Relaxed structures from a DFT study of interstitial B at the Σ3 (112)[1-10] symmetric tilt grain boundary in CsCl-type NiAl

They can include metastable forms and reference structures, such as a clean host or a free molecule. Learned potentials proposed many of the starting structures, and made any amorphous part.

A periodic cell (Al88BNi88), relaxed in r2SCAN with the first 24 atoms held:
177
Lattice="8.0999 4.9602 0 -8.0999 4.9602 0 0 0 25.9508" pbc="T T T"
Al -1.013 0.835 0
Ni -5.063 3.319 0
Ni -1.013 3.319 0
Ni 3.037 3.319 0
Al -5.063 5.794 0
Al -1.012 5.795 0
Al 3.037 5.795 0
Ni -1.012 8.279 0
Al -3.038 2.48 1.306
Al 1.012 2.48 1.306
Ni -7.088 4.926 1.26
Ni -3.038 4.926 1.26
Ni 1.012 4.926 1.26
Ni 5.063 4.926 1.26
Al -3.037 7.44 1.306
Al 1.012 7.44 1.306
Al -3.038 2.48 24.645
Al 1.012 2.48 24.645
Al -3.037 7.44 24.645
Al 1.012 7.44 24.645
Ni -7.088 4.926 24.691
Ni -3.038 4.926 24.691
Ni 1.012 4.926 24.691
Ni 5.063 4.926 24.691
Ni -1.013 1.653 2.344
Ni -5.065 6.599 2.34
Ni 3.036 6.602 2.348
Al -5.064 4.135 2.378
Al -1.017 4.144 2.376
Al 3.038 4.134 2.368
Ni -1.018 6.614 2.353
Al -1.013 9.103 2.379
Al 1.009 0.83 3.547
Al 1.006 5.795 3.547
Ni -3.038 3.333 3.58
Ni 1.007 3.333 3.562
Ni 5.066 3.337 3.573
Al -3.044 5.797 3.557
Al 5.063 5.798 3.551
Ni 1.004 8.286 3.581
Al -1.015 2.509 4.712
Al 3.033 2.481 4.677
Ni -5.07 4.966 4.732
Ni -1.021 4.998 4.719
Ni 3.036 4.968 4.7
Ni 7.084 5 4.725
Al -1.026 7.472 4.726
Al 3.034 7.452 4.698
Ni 1.004 1.683 5.85
Al -3.036 4.174 5.899
Al 1 4.165 5.871
Al 5.062 4.171 5.902
Ni -3.052 6.66 5.883
Ni 0.999 6.658 5.856
Ni 5.064 6.661 5.868
Al 0.99 9.124 5.899
Ni -5.07 3.333 7.026
Ni 3.016 3.279 6.971
Al -1.028 5.825 7.042
Al 3.036 5.822 7.003
Al -1.018 0.859 7.056
Ni -1.01 3.342 7.072
Al -5.074 5.801 7.059
Ni -1.041 8.293 7.117
Al -3.034 2.529 8.227
Al 0.999 2.482 8.192
Ni -7.119 4.969 8.226
Ni -3.024 5.008 8.234
Ni 0.987 5.011 8.168
Ni 5.076 5.032 8.233
Al 1.011 7.467 8.216
Al -3.049 7.477 8.278
Al 3.022 4.164 9.137
Al -5.072 4.154 9.339
Ni 3.04 6.641 9.324
Ni -1.004 1.679 9.413
Al -0.989 4.161 9.402
Ni -5.087 6.607 9.411
Ni -0.954 6.596 9.386
Al -1.09 9.111 9.442
Al 0.974 0.76 10.585
Ni 1.032 3.197 10.561
Ni -3.008 3.371 10.587
Al 1.087 5.748 10.609
Al -3.028 5.834 10.579
Al 5.033 5.849 10.61
Ni 0.94 8.24 10.582
Ni 4.693 3.423 10.767
B 2.626 4.096 11.21
Ni -5.061 4.884 11.624
Al 3.021 7.586 11.588
Al -0.999 2.527 11.686
Ni -0.989 5.048 11.707
Ni 7.042 5.022 11.745
Al -1.112 7.492 11.65
Al 2.995 2.141 11.849
Ni 3.167 5.475 12.253
Ni 0.958 1.633 13.045
Al 1.075 4.145 12.991
Al -3.023 4.163 12.964
Ni -3.021 6.631 13.027
Ni 0.915 6.633 12.965
Ni 5.197 6.675 13.02
Al 1 9.09 12.959
Al 5.08 4.164 13.092
Ni -5.059 5.02 14.188
Ni -0.998 5.036 14.223
Al 3.053 7.375 14.225
Al -0.99 2.529 14.312
Ni 7.121 5.035 14.267
Al -1.01 7.482 14.292
Al 3.049 2.498 14.395
Ni 3.047 4.918 14.504
Ni -3.039 3.337 15.315
Ni 1.04 8.289 15.306
Al 1.038 0.834 15.397
Ni 1.009 3.338 15.378
Ni 5.088 3.33 15.409
Al -3.032 5.794 15.377
Al 1.003 5.815 15.386
Al 5.093 5.815 15.405
Al -5.053 4.122 16.516
Al -1.017 4.161 16.548
Ni -0.973 1.667 16.581
Ni -5.051 6.563 16.619
Ni -1.025 6.627 16.571
Ni 3.04 6.606 16.582
Al -0.982 9.115 16.561
Al 3.046 4.11 16.672
Al -3.026 2.486 17.707
Al 1.026 2.486 17.742
Ni -3.043 4.95 17.715
Ni -7.061 4.958 17.733
Ni 0.998 4.968 17.741
Ni 5.093 4.965 17.748
Al -3.029 7.439 17.748
Al 1.015 7.449 17.706
Al -0.992 0.835 18.905
Ni -5.056 3.287 18.852
Ni -1.01 3.31 18.868
Ni 3.045 3.281 18.937
Al -5.052 5.773 18.923
Al -1.019 5.794 18.9
Al 3.043 5.784 18.909
Ni -0.996 8.27 18.879
Al -3.036 4.143 20.049
Ni 1.024 1.675 20.096
Al 1.01 4.149 20.061
Al 5.076 4.147 20.065
Ni -3.035 6.634 20.099
Ni 1.013 6.634 20.073
Ni 5.071 6.632 20.073
Al 1.025 9.104 20.055
Al -1.011 2.492 21.234
Ni -5.057 4.964 21.238
Ni -1.017 4.977 21.225
Ni 3.04 4.97 21.231
Ni 7.1 4.977 21.227
Al 3.042 7.445 21.229
Al -1.006 7.451 21.238
Al 3.042 2.482 21.262
Al 1.017 0.828 22.403
Ni -3.037 3.325 22.373
Ni 1.011 3.327 22.38
Ni 5.07 3.327 22.384
Al -3.035 5.787 22.404
Al 1.013 5.789 22.395
Al 5.067 5.79 22.395
Ni 1.019 8.286 22.375
Ni -1.012 1.647 23.6
Al -5.061 4.133 23.576
Al -1.013 4.137 23.572
Al 3.038 4.137 23.576
Ni -5.061 6.604 23.614
Ni -1.011 6.607 23.602
Ni 3.038 6.604 23.597
Al -1.01 9.098 23.573

A slab (Al88BNi88), relaxed in r2SCAN with the first 24 atoms held:
177
Lattice="8.0999 4.9602 0 -8.0999 4.9602 0 0 0 37.57" pbc="T T F"
Al -3.037 2.486 18.064
Al 1.013 2.486 18.064
Ni -7.087 4.933 18.107
Ni -3.037 4.933 18.107
Ni 1.013 4.933 18.107
Ni 5.063 4.933 18.107
Al -3.037 7.446 18.064
Al 1.013 7.446 18.064
Al -1.012 0.849 19.371
Ni -5.062 3.335 19.375
Ni -1.012 3.335 19.375
Ni 3.038 3.335 19.375
Al -5.062 5.809 19.371
Al -1.012 5.809 19.371
Al 3.038 5.809 19.371
Ni -1.012 8.295 19.375
Ni -7.087 4.955 20.629
Ni -3.037 4.955 20.629
Ni 1.013 4.955 20.629
Ni 5.063 4.955 20.629
Al -3.037 2.508 20.678
Al 1.013 2.507 20.678
Al -3.037 7.468 20.678
Al 1.013 7.468 20.678
B -1.014 1.141 6.044
Al -3.003 4.101 6.472
Al 0.976 4.101 6.473
Al 5.05 4.094 6.457
Al 1.022 9.054 6.457
Ni 0.81 1.544 6.558
Ni -3.04 6.543 6.639
Ni 1.013 6.543 6.639
Ni 5.262 6.503 6.558
Al 3.003 2.462 7.46
Al -1.013 7.444 7.494
Al 3.071 7.422 7.459
Ni -5.066 4.973 7.581
Ni 3.038 4.973 7.581
Al -1.013 2.609 7.669
Ni -1.015 5.025 7.65
Ni 7.086 4.957 7.658
Al 1.03 0.813 8.821
Ni -3.064 3.295 8.8
Ni 1.039 3.295 8.8
Ni 5.054 3.296 8.778
Al -3.053 5.774 8.833
Al 1.027 5.774 8.832
Al 5.045 5.773 8.821
Ni 1.022 8.256 8.778
Al -5.072 4.151 9.926
Al 3.047 4.15 9.926
Ni -5.064 6.646 9.946
Ni -1.012 6.633 9.933
Ni 3.039 6.646 9.945
Ni -1.012 1.654 9.972
Al -1.013 4.151 9.968
Al -1.012 9.086 9.965
Al -3.035 2.478 11.133
Al 1.011 2.478 11.134
Ni -3.048 4.949 11.145
Ni 1.023 4.949 11.145
Ni -7.087 4.952 11.138
Ni 5.063 4.952 11.138
Al -3.037 7.436 11.126
Al 1.013 7.437 11.126
Al -1.012 0.824 12.307
Ni -5.066 3.312 12.273
Ni -1.012 3.302 12.298
Ni 3.042 3.312 12.273
Al -5.065 5.797 12.291
Al -1.012 5.789 12.291
Al 3.041 5.797 12.291
Ni -1.012 8.253 12.277
Ni 1.013 1.672 13.482
Al -3.04 4.145 13.465
Al 1.016 4.145 13.465
Al 5.066 4.144 13.463
Ni -3.039 6.63 13.477
Ni 1.015 6.63 13.477
Ni 5.063 6.632 13.482
Al 1.01 9.104 13.463
Al 3.04 2.49 14.642
Ni -5.064 4.975 14.626
Ni -1.012 4.967 14.629
Ni 3.041 4.975 14.626
Ni 7.088 4.968 14.639
Al -1.012 7.445 14.643
Al 3.037 7.45 14.642
Al -1.012 2.484 14.651
Al 1.014 0.832 15.807
Ni -3.039 3.327 15.788
Ni 1.015 3.327 15.788
Ni 5.064 3.327 15.788
Al -3.039 5.792 15.805
Al 1.014 5.792 15.805
Al 5.062 5.792 15.807
Ni 1.013 8.287 15.788
Ni -1.012 1.65 17.02
Al -5.062 4.143 16.984
Al -1.012 4.141 16.985
Al 3.038 4.143 16.984
Ni -5.062 6.613 17.017
Ni -1.012 6.609 17.015
Ni 3.038 6.613 17.017
Al -1.012 9.1 16.988
Ni -1.012 1.668 21.722
Ni -5.062 6.628 21.723
Ni -1.012 6.628 21.724
Ni 3.038 6.628 21.723
Al -5.062 4.159 21.757
Al -1.012 4.159 21.757
Al 3.038 4.159 21.757
Al -1.012 9.12 21.758
Al 1.013 0.849 22.934
Al -3.037 5.809 22.933
Al 1.013 5.809 22.933
Al 5.063 5.809 22.933
Ni -3.037 3.346 22.957
Ni 1.013 3.346 22.957
Ni 5.063 3.346 22.957
Ni 1.013 8.306 22.957
Al -1.012 2.502 24.09
Al 3.038 2.502 24.09
Ni -5.061 4.989 24.106
Ni -1.012 4.989 24.106
Ni 3.039 4.989 24.106
Ni 7.088 4.989 24.106
Al -1.012 7.463 24.09
Al 3.038 7.463 24.09
Ni 1.013 1.688 25.272
Al -3.037 4.168 25.287
Al 1.013 4.168 25.287
Al 5.063 4.167 25.287
Ni -3.037 6.648 25.272
Ni 1.013 6.648 25.272
Ni 5.063 6.648 25.272
Al 1.013 9.128 25.287
Al -1.012 0.847 26.434
Ni -5.062 3.313 26.432
Ni -1.012 3.312 26.432
Ni 3.038 3.312 26.431
Al -5.062 5.807 26.434
Al -1.012 5.807 26.434
Al 3.038 5.807 26.434
Ni -1.012 8.273 26.432
Al -3.037 2.52 27.634
Al 1.013 2.52 27.634
Ni -7.087 5.017 27.627
Ni -3.037 5.017 27.627
Ni 1.013 5.017 27.627
Ni 5.063 5.017 27.627
Al -3.037 7.48 27.634
Al 1.013 7.48 27.634
Al -5.063 4.143 28.731
Al -1.013 4.143 28.731
Al 3.038 4.143 28.731
Al -1.013 9.103 28.731
Ni -1.012 1.664 28.765
Ni -5.062 6.624 28.765
Ni -1.012 6.624 28.764
Ni 3.038 6.624 28.765
Ni -3.038 3.357 29.967
Ni 1.012 3.357 29.967
Ni 5.061 3.357 29.967
Ni 1.011 8.317 29.967
Al 1.012 0.855 30.069
Al -3.038 5.816 30.069
Al 1.012 5.816 30.069
Al 5.062 5.816 30.069
Ni -5.063 4.912 30.919
Ni -1.013 4.912 30.918
Ni 3.037 4.912 30.918
Ni 7.087 4.912 30.919
Al -1.013 2.481 31.067
Al 3.037 2.481 31.067
Al -1.013 7.441 31.068
Al 3.037 7.441 31.067

A slab (Al88BNi88), relaxed in r2SCAN with the first 24 atoms held:
177
Lattice="8.0999 4.9602 0 -8.0999 4.9602 0 0 0 37.57" pbc="T T F"
Al -3.037 2.486 18.064
Al 1.013 2.486 18.064
Ni -7.087 4.933 18.107
Ni -3.037 4.933 18.107
Ni 1.013 4.933 18.107
Ni 5.063 4.933 18.107
Al -3.037 7.446 18.064
Al 1.013 7.446 18.064
Al -1.012 0.849 19.371
Ni -5.062 3.335 19.375
Ni -1.012 3.335 19.375
Ni 3.038 3.335 19.375
Al -5.062 5.809 19.371
Al -1.012 5.809 19.371
Al 3.038 5.809 19.371
Ni -1.012 8.295 19.375
Ni -7.087 4.955 20.629
Ni -3.037 4.955 20.629
Ni 1.013 4.955 20.629
Ni 5.063 4.955 20.629
Al -3.037 2.508 20.678
Al 1.013 2.507 20.678
Al -3.037 7.468 20.678
Al 1.013 7.468 20.678
B -5.064 6.105 6.043
Al -3.028 4.095 6.457
Al 1.047 4.102 6.473
Al 5.026 4.103 6.473
Al 1 9.055 6.457
Ni 1.213 1.545 6.558
Ni -3.24 6.506 6.558
Ni 1.009 6.544 6.64
Ni 5.063 6.544 6.64
Al -0.978 2.463 7.46
Al -1.048 7.423 7.461
Al 3.037 7.446 7.494
Ni -1.016 4.974 7.582
Ni 7.088 4.975 7.582
Al 3.037 2.611 7.67
Ni -5.064 4.958 7.656
Ni 3.035 5.027 7.652
Al 0.995 0.814 8.821
Ni -3.027 3.297 8.778
Ni 0.986 3.296 8.802
Ni 5.089 3.296 8.801
Al -3.021 5.774 8.821
Al 0.997 5.775 8.834
Al 5.077 5.775 8.833
Ni 1.003 8.257 8.779
Ni -1.01 1.687 9.946
Al -1.022 4.151 9.927
Ni -1.014 6.647 9.947
Ni 3.038 6.634 9.933
Al -1.003 9.111 9.927
Al -5.062 4.127 9.964
Al 3.037 4.152 9.969
Ni -5.062 6.615 9.972
Al -3.037 2.477 11.126
Al 1.015 2.479 11.134
Ni 1.002 4.95 11.146
Ni -7.087 4.953 11.138
Ni -3.037 4.953 11.138
Ni 5.073 4.95 11.146
Al -3.039 7.439 11.134
Al 1.012 7.437 11.126
Al -1.008 0.837 12.291
Ni -5.062 3.293 12.277
Ni -1.016 3.312 12.274
Ni 3.038 3.303 12.3
Al -5.062 5.785 12.308
Al -1.016 5.797 12.291
Al 3.038 5.79 12.291
Ni -1.008 8.273 12.274
Ni 1.013 1.672 13.482
Al -3.04 4.145 13.463
Al 1.01 4.146 13.466
Al 5.066 4.146 13.466
Ni -3.037 6.633 13.483
Ni 1.011 6.63 13.477
Ni 5.065 6.631 13.477
Al 1.016 9.105 13.463
Al -1.013 2.49 14.642
Ni -5.062 4.969 14.64
Ni -1.015 4.975 14.627
Ni 3.038 4.968 14.63
Ni 7.091 4.976 14.626
Al 3.038 7.445 14.643
Al -1.01 7.45 14.642
Al 3.038 2.484 14.651
Al 1.012 0.832 15.807
Ni -3.037 3.328 15.788
Ni 1.011 3.328 15.789
Ni 5.065 3.327 15.789
Al -3.037 5.792 15.807
Al 1.011 5.792 15.805
Al 5.064 5.792 15.805
Ni 1.014 8.288 15.788
Ni -1.012 1.653 17.017
Al -5.062 4.139 16.988
Al -1.012 4.143 16.984
Al 3.038 4.141 16.985
Ni -5.062 6.611 17.02
Ni -1.013 6.613 17.017
Ni 3.038 6.609 17.015
Al -1.012 9.103 16.984
Ni -1.012 1.668 21.723
Ni -5.062 6.629 21.722
Ni -1.012 6.628 21.723
Ni 3.038 6.629 21.723
Al -5.062 4.16 21.757
Al -1.012 4.16 21.757
Al 3.038 4.16 21.757
Al -1.012 9.12 21.757
Al 1.013 0.85 22.933
Al -3.037 5.81 22.933
Al 1.013 5.81 22.933
Al 5.063 5.81 22.933
Ni -3.037 3.347 22.957
Ni 1.013 3.346 22.957
Ni 5.063 3.347 22.957
Ni 1.014 8.307 22.957
Al -1.012 2.503 24.09
Al 3.038 2.503 24.09
Ni -5.061 4.99 24.106
Ni -1.012 4.99 24.106
Ni 3.038 4.99 24.106
Ni 7.088 4.99 24.106
Al -1.012 7.464 24.09
Al 3.038 7.464 24.09
Ni 1.013 1.689 25.272
Al -3.037 4.169 25.287
Al 1.013 4.169 25.287
Al 5.063 4.169 25.287
Ni -3.037 6.649 25.272
Ni 1.013 6.649 25.272
Ni 5.063 6.649 25.272
Al 1.013 9.129 25.287
Al -1.012 0.849 26.434
Ni -5.062 3.314 26.431
Ni -1.012 3.314 26.431
Ni 3.038 3.314 26.431
Al -5.062 5.809 26.434
Al -1.012 5.809 26.434
Al 3.038 5.809 26.434
Ni -1.012 8.274 26.431
Al -3.037 2.521 27.634
Al 1.013 2.521 27.634
Ni -7.087 5.019 27.626
Ni -3.037 5.019 27.626
Ni 1.013 5.019 27.626
Ni 5.063 5.019 27.626
Al -3.037 7.481 27.634
Al 1.013 7.481 27.634
Al -5.063 4.145 28.73
Al -1.013 4.145 28.73
Al 3.037 4.145 28.73
Al -1.012 9.105 28.73
Ni -1.012 1.666 28.764
Ni -5.062 6.626 28.764
Ni -1.012 6.626 28.764
Ni 3.038 6.626 28.764
Ni -3.039 3.359 29.967
Ni 1.011 3.359 29.967
Ni 5.061 3.359 29.966
Ni 1.011 8.319 29.967
Al 1.012 0.857 30.068
Al -3.038 5.818 30.068
Al 1.012 5.818 30.068
Al 5.062 5.818 30.068
Ni -5.063 4.914 30.918
Ni -1.013 4.914 30.918
Ni 3.037 4.914 30.918
Ni 7.087 4.914 30.918
Al -1.013 2.483 31.067
Al 3.037 2.483 31.067
Al -1.013 7.443 31.067
Al 3.037 7.443 31.067

A slab (Al88BNi88), relaxed in r2SCAN with the first 24 atoms held:
177
Lattice="8.0999 4.9602 0 -8.0999 4.9602 0 0 0 37.57" pbc="T T F"
Al -3.037 2.486 18.064
Al 1.013 2.486 18.064
Ni -7.087 4.933 18.107
Ni -3.037 4.933 18.107
Ni 1.013 4.933 18.107
Ni 5.063 4.933 18.107
Al -3.037 7.446 18.064
Al 1.013 7.446 18.064
Al -1.012 0.849 19.371
Ni -5.062 3.335 19.375
Ni -1.012 3.335 19.375
Ni 3.038 3.335 19.375
Al -5.062 5.809 19.371
Al -1.012 5.809 19.371
Al 3.038 5.809 19.371
Ni -1.012 8.295 19.375
Ni -7.087 4.955 20.629
Ni -3.037 4.955 20.629
Ni 1.013 4.955 20.629
Ni 5.063 4.955 20.629
Al -3.037 2.508 20.678
Al 1.013 2.507 20.678
Al -3.037 7.468 20.678
Al 1.013 7.468 20.678
Al -3.039 4.103 6.502
Al 1.011 4.103 6.502
Al 5.061 4.103 6.502
Al 1.011 9.063 6.502
Ni 1.011 1.574 6.649
Ni -3.039 6.534 6.65
Ni 1.011 6.534 6.65
Ni 5.061 6.535 6.65
Al -1.014 2.48 7.5
Al 3.036 2.48 7.5
Al -1.014 7.44 7.5
Al 3.036 7.44 7.5
Ni -5.064 4.982 7.603
Ni -1.014 4.982 7.603
Ni 3.036 4.982 7.603
Ni 7.086 4.982 7.603
Al 1.012 0.807 8.838
Ni -3.038 3.287 8.804
Ni 1.012 3.287 8.804
Ni 5.062 3.287 8.804
Al -3.038 5.767 8.838
Al 1.012 5.767 8.839
Al 5.062 5.767 8.838
Ni 1.012 8.247 8.803
Ni -1.012 1.682 9.945
Al -5.063 4.146 9.934
Al -1.013 4.146 9.934
Al 3.037 4.146 9.934
Ni -5.063 6.643 9.945
Ni -1.013 6.643 9.945
Ni 3.038 6.643 9.945
Al -1.013 9.106 9.934
Al -3.038 2.472 11.134
Al 1.012 2.472 11.134
Ni -7.087 4.943 11.143
Ni -3.037 4.943 11.143
Ni 1.013 4.943 11.143
Ni 5.062 4.943 11.143
Al -3.038 7.432 11.134
Al 1.012 7.432 11.134
Al -1.012 0.83 12.291
Ni -5.062 3.303 12.278
Ni -1.012 3.303 12.278
Ni 3.038 3.303 12.278
Al -5.062 5.79 12.291
Al -1.012 5.79 12.291
Al 3.038 5.79 12.291
Ni -1.012 8.263 12.278
Ni 1.013 1.665 13.48
Al -3.037 4.14 13.465
Al 1.013 4.14 13.465
Al 5.063 4.14 13.465
Ni -3.037 6.626 13.48
Ni 1.013 6.626 13.48
Ni 5.063 6.626 13.48
Al 1.013 9.1 13.465
Al -1.012 2.485 14.643
Al 3.038 2.484 14.643
Ni -5.062 4.968 14.627
Ni -1.012 4.969 14.628
Ni 3.038 4.968 14.628
Ni 7.088 4.968 14.627
Al -1.012 7.444 14.644
Al 3.038 7.444 14.644
Al 1.013 0.831 15.806
Ni -3.036 3.327 15.789
Ni 1.014 3.327 15.789
Ni 5.063 3.327 15.789
Al -3.037 5.791 15.806
Al 1.013 5.791 15.806
Al 5.063 5.791 15.806
Ni 1.014 8.287 15.789
Ni -1.012 1.651 17.017
Al -5.062 4.141 16.985
Al -1.012 4.141 16.985
Al 3.038 4.141 16.985
Ni -5.062 6.611 17.017
Ni -1.012 6.611 17.017
Ni 3.038 6.611 17.018
Al -1.012 9.101 16.985
Ni -1.013 1.668 21.723
Ni -5.06 6.628 21.723
Ni -1.011 6.629 21.723
Ni 3.038 6.628 21.723
Al -5.062 4.159 21.756
Al -1.013 4.161 21.758
Al 3.039 4.16 21.758
Al -1.012 9.12 21.756
Al 1.013 0.848 22.928
Al -3.035 5.813 22.935
Al 1.013 5.809 22.935
Al 5.061 5.813 22.934
Ni 1.013 8.305 22.948
Ni 1.013 3.345 22.956
Ni -3.039 3.35 22.957
Ni 5.066 3.35 22.958
Al -1.014 2.506 24.089
Al 3.041 2.506 24.089
Ni -5.061 4.993 24.103
Ni -1.014 4.991 24.11
Ni 3.041 4.991 24.11
Ni 7.088 4.993 24.104
Al -1.009 7.464 24.093
Al 3.035 7.464 24.093
Ni 1.013 1.684 25.252
Al -3.04 4.17 25.287
Al 1.013 4.164 25.288
Al 5.067 4.17 25.288
Ni 1.013 6.635 25.275
Ni -3.033 6.652 25.276
Ni 5.059 6.652 25.276
Al 1.014 9.119 25.271
Al -1.009 0.848 26.435
Ni -5.062 3.317 26.438
Ni -1.023 3.313 26.43
Ni 3.048 3.314 26.43
Al -5.064 5.808 26.435
Al -1.012 5.806 26.443
Al 3.039 5.806 26.443
Ni -1.012 8.277 26.438
Al -3.046 2.517 27.641
Al 1.013 2.518 27.6
Ni -7.087 4.982 27.6
Ni -3.039 5.014 27.626
Ni 1.014 5 27.641
Ni 5.066 5.013 27.626
Al -3.028 7.477 27.641
Al 1.013 7.453 27.605
Al -5.046 4.141 28.749
Al -1.027 4.142 28.736
Al 3.052 4.143 28.736
Al -1.028 9.101 28.749
Ni -1.039 1.664 28.766
Ni -5.035 6.624 28.766
Ni -1.022 6.625 28.789
Ni 3.048 6.624 28.79
Al 1.013 0.978 29.898
Ni 1.011 3.393 29.921
Ni 1.012 8.283 29.915
Ni -3.039 3.34 29.988
Ni 5.063 3.341 29.988
Al -3.073 5.791 30.109
Al 1.013 5.812 30.077
Al 5.098 5.79 30.11
Ni -1.016 4.913 30.928
Ni 3.041 4.913 30.928
Ni -5.264 4.874 31.009
Ni 7.289 4.873 31.009
Al -0.977 2.47 31.097
Al 3.002 2.47 31.096
Al -1.024 7.423 31.113
Al 3.048 7.424 31.113
B -7.087 4.469 31.527
